Relaxed surfaces of Sc3Os2GeBa (P4/nmm)

Miller indices refer to the conventional cell with roughly a = 4.6 Å, c = 14.3 Å. A slab's termination, or an adsorbate's site, needn't be the most stable one. Unless it was free, the lattice is the bulk crystal's, which may come from another functional.

A (001) slab (2 Ba, 2 Ge, 4 Os and 6 Sc atoms), relaxed in r2SCAN:
14
Lattice="4.6268 0 0 0 4.6268 0 0 0 27.7027" pbc="T T F"
Ba 3.47 3.47 7.89
Ge 1.157 1.157 9.079
Sc 3.47 1.157 10.766
Sc 1.157 3.47 10.766
Os 1.157 1.157 12.243
Os 3.47 3.47 12.232
Sc 3.47 1.157 13.851
Sc 1.157 3.47 13.851
Os 1.157 1.157 15.471
Os 3.47 3.47 15.459
Sc 3.47 1.157 16.937
Sc 1.157 3.47 16.937
Ge 3.47 3.47 18.624
Ba 1.157 1.157 19.812

A (001) slab with Ba2Os4Sc6 beyond the crystal's formula (8 Ba, 6 Ge, 16 Os and 24 Sc atoms), relaxed in r2SCAN:
54
Lattice="4.6268 0 0 0 9.2536 0 0 0 41.9897" pbc="T T F"
Ba 3.47 1.358 7.724
Ba 3.47 5.58 7.724
Ge 1.157 3.469 8.962
Sc 1.157 1.148 10.783
Sc 3.47 3.47 10.752
Sc 1.157 5.792 10.783
Sc 3.47 8.096 10.816
Os 3.47 1.148 12.207
Os 1.157 3.47 12.207
Os 3.47 5.791 12.207
Os 1.157 8.096 12.241
Sc 1.157 1.164 13.845
Sc 3.47 3.47 13.834
Sc 1.157 5.775 13.845
Sc 3.47 8.096 13.858
Os 3.47 1.157 15.454
Os 1.157 3.47 15.471
Os 3.47 5.782 15.454
Os 1.157 8.097 15.489
Sc 1.157 1.163 16.924
Sc 3.47 3.47 16.92
Sc 1.157 5.777 16.924
Sc 3.47 8.097 16.929
Ge 3.47 1.154 18.634
Ge 3.47 5.785 18.631
Ba 1.157 3.472 19.81
Ba 1.157 8.095 19.814
Ba 3.47 1.159 22.176
Ba 3.47 5.782 22.18
Ge 1.157 3.468 23.358
Ge 1.157 8.099 23.356
Sc 1.157 1.157 25.06
Sc 3.47 3.477 25.066
Sc 1.157 5.784 25.069
Sc 3.47 8.09 25.065
Os 3.47 1.157 26.5
Os 1.157 3.471 26.536
Os 3.47 5.784 26.518
Os 1.157 8.097 26.536
Sc 1.157 1.157 28.132
Sc 3.47 3.479 28.145
Sc 3.47 8.089 28.145
Sc 1.157 5.784 28.155
Os 3.47 1.157 29.748
Os 1.157 3.462 29.783
Os 3.47 5.784 29.783
Os 1.157 8.106 29.783
Sc 1.157 1.157 31.174
Sc 3.47 3.462 31.207
Sc 1.157 5.784 31.238
Sc 3.47 8.106 31.207
Ge 3.47 5.784 33.028
Ba 1.157 3.674 34.266
Ba 1.157 7.895 34.266

A (001) slab with Ba2 beyond the crystal's formula (6 Ba, 4 Ge, 8 Os and 12 Sc atoms), relaxed in r2SCAN:
30
Lattice="4.6268 0 0 0 9.2536 0 0 0 32.4713" pbc="T T F"
Ba 1.157 3.459 8.088
Ba 3.47 0.982 10.287
Ba 3.47 5.964 10.289
Ge 1.157 3.472 11.343
Ge 1.157 8.098 11.554
Sc 3.47 3.477 13.117
Sc 1.157 1.177 13.151
Sc 1.157 5.768 13.157
Sc 3.47 8.094 13.194
Os 3.47 1.171 14.61
Os 1.157 3.472 14.621
Os 3.47 5.771 14.617
Os 1.157 8.098 14.632
Sc 1.157 1.161 16.225
Sc 3.47 3.474 16.226
Sc 1.157 5.78 16.246
Sc 3.47 8.093 16.246
Os 3.47 1.156 17.84
Os 3.47 5.782 17.85
Os 1.157 3.482 17.854
Os 1.157 8.082 17.861
Sc 1.157 1.16 19.277
Sc 3.47 3.486 19.314
Sc 3.47 8.077 19.32
Sc 1.157 5.776 19.354
Ge 3.47 1.155 20.917
Ge 3.47 5.782 21.128
Ba 1.157 3.289 22.182
Ba 1.157 8.272 22.184
Ba 3.47 5.795 24.383
